Relaxed point defects in InGa3Se5 (P1)

Each is one defect in a periodic cell, named by the atoms that it adds and removes. Nearby atoms may have rearranged, and its site needn't be the most stable one. Unless it was free, the lattice is the bulk crystal's, which may come from another functional.

Se in place of one Ga atom (Ga17In6Se31, charge +1), relaxed in r2SCAN+rVV10:
54
Lattice="-4.543 4.7002 8.7392 -6.5164 3.5583 -8.739 -8.8477 -8.2599 0.0003" pbc="T T T"
Ga -7.717 0.02 -5.947
Se -8.895 2.163 -5.925
Se -14.398 -4.234 -5.243
Ga -11.113 1.717 -5.004
Ga -4.52 1.801 -4.953
Se -11.008 -2.596 -4.567
Ga -7.852 3.716 -4.334
Ga -13.229 -2.894 -3.594
Se -7.633 -0.693 -3.611
Se -14.07 -0.564 -3.523
Ga -9.917 -1.139 -2.916
Se -16.537 -1.085 -2.767
Se -11.21 0.859 -2.787
Se -4.532 0.981 -2.74
Se -9.561 -5.752 -2.095
Se -7.727 2.869 -2.144
Se -14.301 2.65 -2.012
Se -10.909 4.748 -1.442
Se -13.097 -3.583 -1.337
Se -6.436 -3.543 -1.333
Ga -13.226 4.385 -0.757
Ga -8.739 -3.925 -0.707
Ga -6.589 4.42 -0.735
Se -9.819 -1.788 -0.645
Se -3.18 -1.685 -0.648
Se -16.241 -1.469 -0.445
In -9.955 2.138 -0.158
In -3.147 1.973 -0.083
In -12.727 -0.918 0.034
In -6.191 -0.848 0.001
In -10.835 7.399 0.037
In -16.397 2.247 0.224
Se -13.229 3.165 1.304
Se -6.725 3.211 1.303
Se -8.84 -5.109 1.364
Se -5.615 -3.162 2.025
Se -10.035 5.188 2.038
Se -12.273 -3.137 2.069
Ga -14.528 -3.535 2.767
Ga -7.834 -3.542 2.816
Se -9.064 -1.409 2.929
Se -15.652 -1.338 2.858
Se -5.768 0.305 3.467
Se -12.27 0.37 3.505
Se -2.557 2.094 3.698
Ga -11.291 -1.868 3.823
Se -8.969 2.157 4.136
Ga -14.457 -0.04 4.537
Ga -7.921 -0.012 4.577
Ga -4.548 1.77 4.976
Ga -11.154 1.798 5.134
Se -5.61 3.968 5.06
Ga -7.902 3.625 5.801
Se -11.451 -2.631 6.143

Se in place of one In atom (Ga18In5Se31, charge +1), relaxed in r2SCAN+rVV10:
54
Lattice="-4.543 4.7002 8.7392 -6.5164 3.5583 -8.739 -8.8477 -8.2599 0.0003" pbc="T T T"
Se -12.082 0.442 -6.676
Ga -7.708 0.044 -5.938
Se -8.858 2.229 -5.91
Se -14.399 -4.326 -5.223
Ga -11.073 1.741 -4.958
Ga -4.459 1.743 -4.942
Se -11.042 -2.554 -4.562
Ga -7.747 3.516 -4.173
Ga -9.965 -4.705 -4.144
Ga -13.248 -2.944 -3.6
Se -14.252 -0.716 -3.598
Se -7.687 -0.639 -3.607
Ga -16.507 -1.248 -2.902
Ga -9.984 -1.089 -2.897
Se -4.533 0.941 -2.718
Se -11.147 0.982 -2.726
Se -14.123 2.567 -2.063
Se -9.776 -5.637 -2
Se -7.663 2.605 -2.025
Se -13.15 -3.628 -1.339
Se -10.976 4.624 -1.329
Se -6.619 -3.244 -1.218
Ga -6.631 4.301 -0.702
Ga -8.957 -3.879 -0.608
Se -16.444 -1.755 -0.61
Se -9.886 -1.674 -0.606
Se -3.23 -1.709 -0.598
Ga -13.272 4.398 -0.583
In -3.238 2.026 -0.114
In -12.901 -0.93 -0.019
In -9.878 2.04 -0.028
In -10.552 7.31 0.079
In -6.112 -0.669 0.214
Se -8.927 -5.058 1.437
Se -13.295 3.152 1.411
Se -6.681 3.156 1.388
Se -12.271 -3.162 2.011
Se -9.991 5.081 2.101
Ga -14.5 -3.522 2.794
Ga -7.79 -3.531 2.806
Se -15.624 -1.323 2.876
Se -8.971 -1.345 2.882
Se -5.612 0.407 3.509
Se -12.282 0.375 3.58
Ga -11.231 -1.849 3.681
Se -8.964 2.143 4.23
Se -2.313 2.117 4.159
Ga -7.815 0.026 4.507
Se -5.564 4.004 5.133
Ga -4.517 1.81 5.163
Ga -11.21 1.87 5.161
Se -11.392 -2.837 5.87
Ga -7.862 3.622 5.859
Se -10.08 -0.861 6.899

Ga in place of one Se atom (Ga19In6Se29, charge +1), relaxed in r2SCAN+rVV10:
54
Lattice="-4.543 4.7002 8.7392 -6.5164 3.5583 -8.739 -8.8477 -8.2599 0.0003" pbc="T T T"
In -12.138 -2.327 -7.682
Ga -7.7 0.085 -6.004
Se -8.87 2.26 -5.95
Se -14.376 -4.288 -5.196
Ga -4.438 1.77 -4.961
Ga -11.032 1.697 -4.928
Se -11.006 -2.54 -4.51
Ga -7.758 3.567 -4.2
Se -7.538 -0.744 -3.729
Ga -13.236 -2.882 -3.569
Se -14.244 -0.658 -3.551
Ga -9.774 -1.127 -2.888
Ga -16.58 -1.035 -2.908
Se -11.073 0.873 -2.714
Se -4.456 0.994 -2.744
Se -9.585 -5.545 -2.05
Se -7.703 2.675 -2.033
Se -13.118 -3.638 -1.341
Se -11.221 4.71 -1.292
Se -4.05 -2.039 -0.902
Ga -8.188 -4.061 -0.693
Se -9.405 -1.887 -0.656
Ga -13.536 4.335 -0.733
Ga -6.618 4.375 -0.724
Se -16.447 -1.69 -0.635
In -2.964 2.096 -0.189
In -9.968 2.191 -0.092
In -10.439 7.396 0.027
In -12.47 -1.041 0.054
In -6.863 -0.149 0.163
Se -6.646 3.201 1.345
Se -8.717 -5.126 1.424
Se -13.392 3.221 1.357
Se -5.661 -2.964 2.011
Se -9.987 5.158 2.033
Se -12.221 -3.272 2.08
Ga -14.477 -3.53 2.833
Se -9.039 -1.358 2.807
Ga -7.827 -3.49 2.879
Se -15.59 -1.322 2.855
Se -12.301 0.37 3.308
Se -5.648 0.331 3.61
Ga -11.292 -1.837 3.74
Se -8.892 2.218 3.778
Se -2.349 2.16 4.22
Ga -7.941 0.077 4.444
Ga -14.398 0.008 4.525
Ga -11.028 1.713 4.942
Ga -4.578 1.845 5.173
Se -5.659 4.009 5.199
Ga -8.034 3.56 5.631
Se -11.297 -2.587 5.967
Se -8.406 -0.741 6.671
Ga -10.365 0.865 7.129

Ga in place of one Se atom (Ga19In6Se29, charge +3), loosely relaxed in r2SCAN+rVV10:
54
Lattice="-4.543 4.7002 8.7392 -6.5164 3.5583 -8.739 -8.8477 -8.2599 0.0003" pbc="T T T"
Se -11.994 0.268 -6.685
Ga -7.601 0.029 -5.951
Se -8.773 2.177 -5.964
Se -14.311 -4.299 -5.187
Ga -11.024 1.671 -5.034
Ga -4.358 1.785 -4.866
Se -10.937 -2.591 -4.549
Se -8.798 5.678 -4.531
Ga -7.691 3.52 -4.236
Ga -13.161 -2.889 -3.581
Se -7.539 -0.846 -3.622
Se -14.173 -0.672 -3.574
Ga -9.91 -1.058 -2.961
Ga -16.47 -1.113 -2.948
Se -11.042 1.006 -2.771
Se -4.339 0.996 -2.644
Se -14.509 2.724 -2.107
Se -7.788 2.736 -2.017
Se -9.62 -5.588 -1.917
Se -13.045 -3.623 -1.332
Se -11.027 4.914 -1.219
Se -3.916 -2.128 -0.77
In -6.687 0.201 -0.766
Ga -13.313 4.347 -0.674
Ga -6.538 4.325 -0.732
Se -16.271 -1.69 -0.64
Se -9.74 -1.502 -0.605
In -7.085 -5.984 -0.352
Ga -9.698 -3.789 -0.413
In -12.942 -0.826 0.003
In -10.137 2.25 0.17
In -10.002 7.383 0.187
In -3.652 2.019 0.505
Se -13.128 3.116 1.35
Se -6.535 3.139 1.35
Se -8.982 -5.009 1.512
Se -12.214 -3.172 1.992
Se -9.875 5.204 2.084
Se -8.876 -1.327 2.762
Ga -14.427 -3.542 2.863
Ga -7.667 -3.452 2.853
Se -15.53 -1.335 2.919
Se -12.208 0.337 3.455
Se -5.538 0.367 3.529
Ga -11.102 -1.843 3.644
Se -8.935 2.194 3.954
Ga -7.783 0.083 4.418
Ga -14.336 -0.008 4.592
Ga -11.019 1.603 5.174
Ga -4.496 1.816 5.179
Se -5.61 3.977 5.205
Se -11.272 -2.704 5.827
Ga -7.96 3.516 5.764
Ga -9.991 0.608 7.212

Ga in place of one Se atom (Ga19In6Se29, charge -1), relaxed in r2SCAN+rVV10:
54
Lattice="-4.543 4.7002 8.7392 -6.5164 3.5583 -8.739 -8.8477 -8.2599 0.0003" pbc="T T T"
Ga -7.741 0.091 -5.989
Se -8.864 2.288 -5.845
Se -14.371 -4.334 -5.174
Ga -11.138 1.765 -5.106
Ga -4.455 1.746 -4.962
Se -10.982 -2.728 -4.669
Se -17.507 -2.441 -4.388
Ga -7.718 3.61 -4.113
Se -7.758 -0.653 -3.666
Ga -13.994 -0.613 -3.715
Ga -13.198 -2.859 -3.555
Ga -10.074 -1.193 -3.051
Se -11.641 0.676 -3.003
Se -4.514 0.924 -2.75
Ga -16.197 -0.778 -2.671
Se -14.424 2.69 -2.092
Se -9.846 -5.623 -1.995
Se -7.756 2.583 -2.002
Se -6.564 -3.428 -1.396
Se -13.204 -3.774 -1.308
Se -10.971 4.615 -1.345
Ga -13.316 4.349 -0.766
Ga -8.875 -3.833 -0.74
Se -9.961 -1.682 -0.736
Se -3.179 -1.697 -0.67
Ga -6.702 4.306 -0.686
Se -16.511 -1.755 -0.494
In -6.139 -0.718 -0.096
In -10.192 1.94 -0.148
In -12.952 -1.13 -0.003
In -3.277 2.015 -0.041
In -16.797 2.235 -0.025
In -10.539 7.297 0.017
Se -8.767 -4.963 1.335
Se -13.296 3.199 1.326
Se -6.632 3.126 1.394
Se -5.517 -2.939 1.778
Se -12.155 -3.164 2.096
Se -10.017 5.1 2.076
Se -8.982 -1.214 2.736
Ga -14.406 -3.579 2.796
Ga -7.671 -3.396 2.785
Se -15.58 -1.41 2.876
Se -12.262 0.349 3.481
Se -5.621 0.449 3.54
Ga -11.113 -1.816 3.808
Se -8.975 2.216 4.122
Ga -7.887 0.053 4.491
Ga -14.429 -0.102 4.566
Ga -11.209 1.852 5.06
Se -5.512 3.998 5.134
Ga -4.39 1.831 5.152
Ga -7.832 3.609 5.792
Se -11.319 -2.565 6.042

Ga in place of one Se atom (Ga19In6Se29, charge -3), loosely relaxed in r2SCAN+rVV10:
54
Lattice="-4.543 4.7002 8.7392 -6.5164 3.5583 -8.739 -8.8477 -8.2599 0.0003" pbc="T T T"
Ga -7.694 0.032 -5.984
Se -8.804 2.232 -5.978
Se -14.386 -4.325 -5.277
Ga -11.046 1.728 -5.137
Ga -4.491 1.777 -4.982
Se -11.028 -2.621 -4.58
Ga -7.729 3.617 -4.254
Ga -9.971 -4.714 -4.12
Se -7.653 -0.712 -3.652
Ga -13.503 -2.51 -3.62
Ga -13.846 -0.13 -3.123
Ga -9.977 -1.16 -2.993
Ga -16.165 -1.021 -3
Se -11.032 0.993 -2.884
Se -4.513 0.959 -2.767
Se -14.367 2.681 -2.051
Se -7.657 2.653 -2.101
Se -9.838 -5.618 -1.959
Se -13.183 -3.685 -1.382
Se -6.567 -3.534 -1.368
Se -10.997 4.658 -1.376
Se -9.917 -1.682 -0.685
Se -3.22 -1.665 -0.658
Ga -6.626 4.342 -0.722
Ga -13.325 4.39 -0.722
Ga -8.886 -3.857 -0.629
Se -16.49 -1.757 -0.605
In -13.163 -0.942 -0.273
In -16.786 2.023 -0.224
In -9.879 2.055 -0.218
In -6.177 -0.902 0.027
In -3.277 2.188 0.022
In -10.452 7.3 0.04
Se -13.284 3.18 1.331
Se -8.797 -5.008 1.438
Se -6.675 3.154 1.365
Se -5.577 -3.085 1.917
Se -12.23 -3.157 2.067
Se -9.975 5.049 2.059
Ga -14.457 -3.539 2.774
Se -9.04 -1.335 2.795
Se -15.614 -1.352 2.887
Ga -7.69 -3.625 3.18
Se -12.32 0.328 3.513
Se -5.711 0.347 3.504
Ga -11.195 -1.865 3.807
Se -8.977 2.149 4.147
Se -2.361 2.14 4.132
Ga -7.944 -0.048 4.488
Ga -11.203 1.771 5.084
Ga -4.514 1.762 5.08
Se -5.578 3.966 5.1
Ga -7.886 3.62 5.789
Se -11.346 -2.722 5.986

Ga in place of one Se atom (Ga19In6Se29, charge +2, atomic moments summing to 0.6 μB), loosely relaxed in r2SCAN+rVV10:
54
Lattice="-4.543 4.7002 8.7392 -6.5164 3.5583 -8.739 -8.8477 -8.2599 0.0003" pbc="T T T"
Se -12.029 0.303 -6.696
Ga -7.612 0.023 -5.959
Se -8.781 2.19 -5.956
Se -14.321 -4.299 -5.219
Ga -11.03 1.677 -5.039
Ga -4.39 1.771 -4.896
Se -10.96 -2.595 -4.554
Se -8.808 5.681 -4.548
Ga -7.689 3.534 -4.237
Ga -13.19 -2.892 -3.593
Se -7.568 -0.812 -3.634
Se -14.207 -0.68 -3.581
Ga -9.918 -1.068 -2.966
Ga -16.51 -1.093 -2.937
Se -11.066 0.99 -2.777
Se -4.311 1.003 -2.666
Se -14.561 2.745 -2.116
Se -9.584 -5.613 -1.951
Se -7.758 2.726 -2.026
Se -13.075 -3.596 -1.342
Se -11.013 4.736 -1.293
Se -3.803 -2.09 -0.777
In -6.617 0.197 -0.816
Ga -13.307 4.303 -0.718
Ga -6.562 4.369 -0.747
Se -16.376 -1.691 -0.632
Se -9.714 -1.539 -0.622
Ga -9.449 -3.818 -0.492
In -6.749 -6.152 -0.028
In -12.979 -0.834 -0.014
In -10.149 2.158 0.121
In -10.287 7.327 0.12
In -3.602 2.118 0.587
Se -13.17 3.124 1.345
Se -6.541 3.179 1.342
Se -8.983 -4.98 1.507
Se -12.233 -3.141 2.005
Se -9.892 5.146 2.089
Se -8.899 -1.305 2.761
Ga -14.43 -3.516 2.877
Ga -7.702 -3.43 2.852
Se -15.547 -1.33 2.923
Se -12.204 0.374 3.469
Se -5.557 0.358 3.49
Ga -11.123 -1.82 3.666
Se -8.902 2.212 3.961
Ga -7.802 0.091 4.426
Ga -14.34 -0.005 4.598
Ga -4.504 1.785 5.148
Ga -11 1.637 5.22
Se -5.562 3.979 5.211
Ga -7.914 3.532 5.759
Se -11.235 -2.647 5.861
Ga -10.062 0.676 7.353

Ga in place of one Se atom (Ga19In6Se29, charge -2, atomic moments summing to 0.5 μB), loosely relaxed in r2SCAN+rVV10:
54
Lattice="-4.543 4.7002 8.7392 -6.5164 3.5583 -8.739 -8.8477 -8.2599 0.0003" pbc="T T T"
Ga -7.705 0.074 -5.986
Se -8.803 2.288 -5.928
Se -14.349 -4.319 -5.19
Ga -11.053 1.782 -5.132
Ga -4.468 1.755 -4.977
Se -10.998 -2.666 -4.62
Se -8.785 5.766 -4.499
Ga -7.712 3.636 -4.179
Se -7.685 -0.677 -3.661
Ga -13.269 -2.753 -3.526
Ga -14.021 -0.482 -3.43
Ga -9.994 -1.163 -3.018
Se -11.248 0.878 -2.942
Ga -16.299 -0.898 -2.788
Se -4.518 0.945 -2.757
Se -7.702 2.611 -2.061
Se -14.367 2.652 -2.083
Se -9.859 -5.609 -1.973
Se -6.568 -3.484 -1.379
Se -10.988 4.638 -1.362
Se -13.196 -3.764 -1.296
Ga -13.325 4.346 -0.755
Ga -8.892 -3.826 -0.686
Se -9.951 -1.672 -0.705
Se -3.201 -1.701 -0.68
Ga -6.686 4.314 -0.694
Se -16.535 -1.769 -0.523
In -13.107 -0.996 -0.254
In -10.024 1.977 -0.248
In -16.794 2.15 -0.099
In -6.15 -0.825 -0.03
In -3.274 2.067 -0.03
In -10.517 7.284 0.027
Se -13.304 3.207 1.342
Se -8.756 -4.959 1.387
Se -6.665 3.145 1.394
Se -5.527 -3.003 1.853
Se -12.198 -3.144 2.07
Se -9.988 5.073 2.056
Ga -14.426 -3.555 2.792
Se -9.015 -1.281 2.755
Se -15.595 -1.375 2.882
Ga -7.658 -3.474 2.977
Se -12.286 0.341 3.497
Se -5.666 0.41 3.508
Ga -11.16 -1.848 3.806
Se -8.968 2.162 4.148
Ga -7.904 -0.024 4.484
Ga -14.469 -0.056 4.59
Ga -11.202 1.808 5.078
Ga -4.464 1.795 5.112
Se -5.55 3.986 5.123
Ga -7.86 3.619 5.784
Se -11.38 -2.604 6.034

Ga in place of one In atom (Ga19In5Se30, charge +2), relaxed in r2SCAN+rVV10:
54
Lattice="-4.543 4.7002 8.7392 -6.5164 3.5583 -8.739 -8.8477 -8.2599 0.0003" pbc="T T T"
Se -12.082 0.32 -6.521
Ga -7.68 0.088 -5.934
Se -8.81 2.295 -5.927
Se -14.381 -4.267 -5.227
Ga -4.467 1.785 -4.95
Ga -10.979 1.892 -4.935
Se -11.052 -2.501 -4.586
Ga -9.979 -4.653 -4.198
Ga -7.732 3.629 -4.174
Ga -13.261 -2.862 -3.605
Se -14.3 -0.649 -3.628
Se -7.646 -0.629 -3.587
Ga -16.611 -1.075 -2.946
Ga -9.962 -1.061 -2.929
Se -11.166 0.984 -2.783
Se -4.56 0.978 -2.73
Se -9.889 -5.587 -2.053
Se -14.308 2.635 -2.043
Se -7.64 2.675 -2.044
Se -6.657 -3.813 -1.494
Se -10.903 4.739 -1.351
Se -13.158 -3.516 -1.336
Ga -9.074 -3.84 -0.661
Se -16.478 -1.678 -0.655
Se -3.19 -1.737 -0.684
Ga -13.15 4.231 -0.725
Ga -6.627 4.378 -0.706
Se -9.835 -1.607 -0.625
In -16.477 1.649 -0.093
In -9.869 2.071 -0.124
In -3.327 2.136 -0.06
Ga -5.268 -2.625 -0.037
In -12.849 -0.848 0.031
In -10.491 7.379 0.094
Se -8.839 -5.088 1.338
Se -13.351 3.248 1.408
Se -6.657 3.218 1.371
Se -12.229 -3.086 2.061
Se -9.982 5.128 2.071
Ga -14.471 -3.476 2.791
Ga -7.979 -3.487 2.802
Se -15.635 -1.295 2.846
Se -8.991 -1.275 2.819
Se -12.313 0.435 3.481
Se -5.662 0.429 3.471
Ga -11.226 -1.761 3.769
Se -8.946 2.158 4.107
Se -2.339 2.194 4.129
Ga -7.842 0.006 4.549
Ga -11.172 1.901 5.021
Ga -4.544 1.845 5.109
Se -5.577 4.05 5.151
Ga -7.912 3.684 5.692
Se -11.312 -2.609 5.975

Ga in place of one In atom (Ga19In5Se30, charge +1, atomic moments summing to 0.6 μB), relaxed in r2SCAN+rVV10:
54
Lattice="-4.543 4.7002 8.7392 -6.5164 3.5583 -8.739 -8.8477 -8.2599 0.0003" pbc="T T T"
Se -12.066 0.334 -6.623
Ga -7.684 0.058 -5.933
Se -8.84 2.253 -5.911
Se -14.382 -4.295 -5.231
Ga -11.043 1.804 -4.96
Ga -4.456 1.763 -4.949
Se -11.043 -2.527 -4.583
Ga -7.74 3.588 -4.184
Ga -13.259 -2.878 -3.617
Se -14.291 -0.669 -3.629
Se -7.638 -0.665 -3.592
Ga -16.602 -1.084 -2.944
Ga -9.95 -1.083 -2.921
Se -11.155 0.957 -2.77
Se -4.55 0.955 -2.73
Se -14.28 2.606 -2.063
Se -9.882 -5.611 -2.045
Se -7.64 2.66 -2.042
Se -6.562 -3.734 -1.413
Se -13.16 -3.535 -1.346
Se -10.953 4.715 -1.347
Ga -8.946 -3.882 -0.696
Se -16.475 -1.683 -0.654
Se -3.204 -1.747 -0.663
Ga -13.246 4.273 -0.716
Ga -6.636 4.379 -0.714
Se -9.814 -1.666 -0.631
In -16.468 1.838 -0.119
In -9.888 2.083 -0.117
In -3.323 2.12 -0.087
Ga -5.646 -1.869 -0.012
In -12.795 -0.876 0.017
In -10.527 7.367 0.054
Se -8.844 -5.081 1.353
Se -13.309 3.204 1.395
Se -6.652 3.211 1.363
Se -12.225 -3.11 2.056
Se -9.988 5.126 2.07
Ga -14.47 -3.484 2.789
Ga -7.891 -3.496 2.791
Se -15.627 -1.301 2.844
Se -8.971 -1.295 2.816
Se -12.296 0.409 3.495
Se -5.654 0.403 3.477
Ga -11.203 -1.789 3.757
Se -8.953 2.157 4.14
Se -2.334 2.167 4.139
Ga -7.848 0.008 4.544
Ga -14.502 0.019 4.551
Ga -11.173 1.844 5.085
Ga -4.546 1.821 5.115
Se -5.569 4.031 5.132
Ga -7.886 3.648 5.763
Se -11.292 -2.609 5.969

In in place of one Se atom (Ga18In7Se29, charge +1), loosely relaxed in r2SCAN+rVV10:
54
Lattice="-4.543 4.7002 8.7392 -6.5164 3.5583 -8.739 -8.8477 -8.2599 0.0003" pbc="T T T"
In -12.824 -2.749 -7.889
Ga -7.691 0.1 -6.01
Se -8.867 2.279 -5.987
Se -14.373 -4.279 -5.197
Ga -11.046 1.704 -4.984
Ga -4.417 1.783 -4.965
Se -11.002 -2.524 -4.564
Ga -7.786 3.591 -4.223
Se -7.54 -0.719 -3.726
Ga -13.207 -2.876 -3.585
Se -14.226 -0.653 -3.556
Ga -9.795 -1.109 -2.937
Ga -16.563 -1.003 -2.915
Se -11.066 0.903 -2.76
Se -4.488 0.973 -2.761
Se -9.674 -5.571 -2.065
Se -14.687 2.739 -2.07
Se -7.666 2.685 -2.069
Se -13.086 -3.617 -1.353
Se -11.129 4.737 -1.302
Se -3.878 -1.983 -0.855
Ga -6.582 4.376 -0.755
Se -9.51 -1.817 -0.666
Ga -13.444 4.349 -0.713
Ga -8.464 -4.029 -0.641
Se -16.402 -1.677 -0.647
In -3.113 2.037 -0.223
In -9.919 2.164 -0.125
In -12.599 -0.962 0.026
In -10.362 7.339 0.047
In -6.81 -0.31 0.29
Se -6.635 3.207 1.317
Se -13.35 3.229 1.361
Se -8.938 -5.068 1.498
Se -12.224 -3.219 2.049
Se -5.655 -3.021 1.975
Se -9.966 5.171 2.036
Ga -14.471 -3.52 2.804
Se -15.588 -1.313 2.838
Se -8.999 -1.337 2.821
Ga -7.808 -3.481 2.878
Se -12.317 0.391 3.29
Se -5.633 0.351 3.571
Ga -11.283 -1.795 3.71
Se -8.877 2.223 3.812
Se -2.343 2.201 4.209
Ga -14.417 0.03 4.511
Ga -7.902 0.092 4.467
Ga -11.047 1.731 4.941
Ga -4.561 1.851 5.156
Se -5.629 4.02 5.167
Ga -7.99 3.566 5.654
Se -11.276 -2.54 5.945
In -10.41 0.697 7.253

In in place of one Se atom (Ga18In7Se29, charge +3), loosely relaxed in r2SCAN+rVV10:
54
Lattice="-4.543 4.7002 8.7392 -6.5164 3.5583 -8.739 -8.8477 -8.2599 0.0003" pbc="T T T"
Se -12.007 0.237 -6.723
Ga -7.603 0.043 -5.965
Se -8.77 2.194 -5.996
Se -14.31 -4.294 -5.197
Ga -11.027 1.69 -5.082
Ga -4.343 1.802 -4.878
Se -10.931 -2.605 -4.564
Se -8.799 5.685 -4.563
Ga -7.698 3.528 -4.253
Ga -13.156 -2.877 -3.598
Se -7.556 -0.793 -3.633
Se -14.17 -0.665 -3.605
Ga -16.47 -1.1 -2.986
Ga -9.918 -1.048 -2.993
Se -11.063 1.007 -2.822
Se -4.354 1.005 -2.662
Se -14.405 2.696 -2.061
Se -7.775 2.724 -2.04
Se -9.656 -5.612 -1.926
Se -13.057 -3.6 -1.346
Se -10.972 4.883 -1.261
In -6.687 0.178 -0.76
Se -3.735 -2.001 -0.715
Se -16.26 -1.687 -0.669
Ga -6.542 4.312 -0.743
Ga -13.272 4.378 -0.682
Se -9.734 -1.508 -0.639
Ga -9.603 -3.793 -0.464
In -7.227 -6.328 -0.15
In -12.935 -0.822 0.015
In -10.126 2.195 0.104
In -9.984 7.198 0.153
In -3.581 2.027 0.365
Se -13.102 3.13 1.335
Se -6.549 3.139 1.34
Se -9.075 -4.976 1.531
Se -12.221 -3.148 1.978
Se -9.855 5.179 2.089
Ga -14.423 -3.541 2.838
Ga -7.691 -3.443 2.822
Se -8.872 -1.303 2.759
Se -15.524 -1.331 2.9
Se -12.195 0.368 3.477
Se -5.574 0.371 3.51
Ga -11.111 -1.826 3.628
Se -8.951 2.186 4.044
Ga -7.803 0.063 4.474
Ga -14.326 -0.02 4.582
Ga -4.494 1.817 5.138
Ga -11.068 1.649 5.246
Se -5.575 3.992 5.181
Se -11.195 -2.654 5.825
Ga -7.913 3.545 5.786
In -10.127 0.55 7.509

In in place of one Se atom (Ga18In7Se29, charge -1), relaxed in r2SCAN+rVV10:
54
Lattice="-4.543 4.7002 8.7392 -6.5164 3.5583 -8.739 -8.8477 -8.2599 0.0003" pbc="T T T"
Se -8.869 2.256 -5.94
Ga -7.722 0.046 -5.848
Se -14.413 -4.221 -5.25
Ga -11.123 1.849 -5.037
Ga -4.502 1.835 -4.947
Se -11.066 -2.455 -4.582
Ga -7.783 3.611 -4.227
Ga -13.267 -2.838 -3.621
Se -7.665 -0.815 -3.586
Se -14.273 -0.622 -3.548
Ga -16.607 -1.018 -3.005
Ga -9.978 -0.974 -2.905
Se -11.195 1.065 -2.817
Se -4.426 1.062 -2.738
Se -14.371 2.755 -2.174
Se -7.681 2.657 -2.094
Se -9.527 -5.292 -2.005
Se -13.215 -3.549 -1.361
Se -11.044 4.745 -1.362
Ga -13.373 4.427 -0.766
Ga -6.686 4.363 -0.754
Se -3.517 -1.768 -0.74
Se -16.678 -1.743 -0.735
Se -10.094 -1.56 -0.61
Ga -8.39 -3.522 -0.523
In -11.723 -6.074 -0.229
In -6.642 -1.077 -0.075
In -9.954 2.02 -0.142
In -12.724 -0.978 0.041
In -10.748 7.398 0.018
In -15.276 0.733 0.429
Se -13.279 3.267 1.321
Se -6.782 3.294 1.36
Se -9.038 -4.927 1.468
Se -12.275 -3.143 1.995
Se -5.623 -3.078 2.029
Se -10.054 5.216 2.079
Ga -14.506 -3.465 2.78
Ga -7.84 -3.475 2.843
Se -8.961 -1.266 2.79
Se -15.621 -1.247 2.914
Se -12.278 0.467 3.312
Se -5.636 0.505 3.419
Ga -11.25 -1.704 3.624
Se -8.986 2.27 4.033
Se -2.361 2.206 4.118
Ga -7.867 0.187 4.418
Ga -14.365 0.151 4.538
Ga -4.57 1.879 5.111
Se -5.59 4.084 5.132
Ga -11.07 1.449 5.501
Ga -7.939 3.634 5.727
Se -11.299 -2.543 5.845
In -10.526 -0.393 7.91

In in place of one Se atom (Ga18In7Se29, charge -3), relaxed in r2SCAN+rVV10:
54
Lattice="-4.543 4.7002 8.7392 -6.5164 3.5583 -8.739 -8.8477 -8.2599 0.0003" pbc="T T T"
Se -8.668 2.274 -5.977
Ga -7.564 0.096 -5.904
Ga -11.037 1.945 -5.234
Se -14.268 -4.29 -5.117
Ga -4.344 1.739 -4.939
Se -11.04 -2.504 -4.584
Se -8.711 5.782 -4.512
Ga -7.679 3.605 -4.199
Se -7.609 -0.643 -3.594
Ga -13.191 -2.833 -3.47
Se -14.15 -0.624 -3.418
Ga -9.976 -0.935 -3.018
Se -11.119 1.154 -2.993
Ga -16.465 -1.014 -2.841
Se -4.42 0.922 -2.734
Se -7.637 2.651 -2.063
Se -9.914 -5.466 -2.011
Se -14.841 2.505 -1.578
Se -11.193 4.524 -1.533
Se -6.796 -3.403 -1.336
Se -13.136 -3.639 -1.249
Se -3.237 -1.747 -0.651
Se -10.052 -1.376 -0.71
Ga -6.634 4.359 -0.713
Se -16.558 -1.758 -0.607
Ga -13.507 4.218 -0.641
Ga -9.157 -3.684 -0.39
In -9.997 2.029 -0.264
In -13.038 -0.834 -0.07
In -17.164 2.344 -0.146
In -10.715 7.207 -0.096
In -6.125 -0.913 0.063
In -3.169 1.855 0.172
In -8.946 -5.882 1.299
Se -6.734 3.259 1.388
Se -13.155 3.204 1.485
Se -5.599 -3.116 1.999
Se -12.181 -3.142 2.073
Se -9.886 5.147 2.062
Ga -7.94 -3.766 2.706
Ga -14.426 -3.494 2.787
Se -15.548 -1.283 2.826
Se -8.924 -1.437 2.928
Se -5.241 0.62 2.933
Se -12.252 0.383 3.508
Ga -11.117 -1.804 3.777
Se -8.923 2.042 4.167
Ga -14.447 0.036 4.578
Ga -7.47 -0.256 4.822
Ga -4.555 1.743 4.931
Ga -11.113 1.819 5.114
Se -5.571 3.964 5.093
Ga -7.9 3.51 5.758
Se -11.371 -2.662 5.989
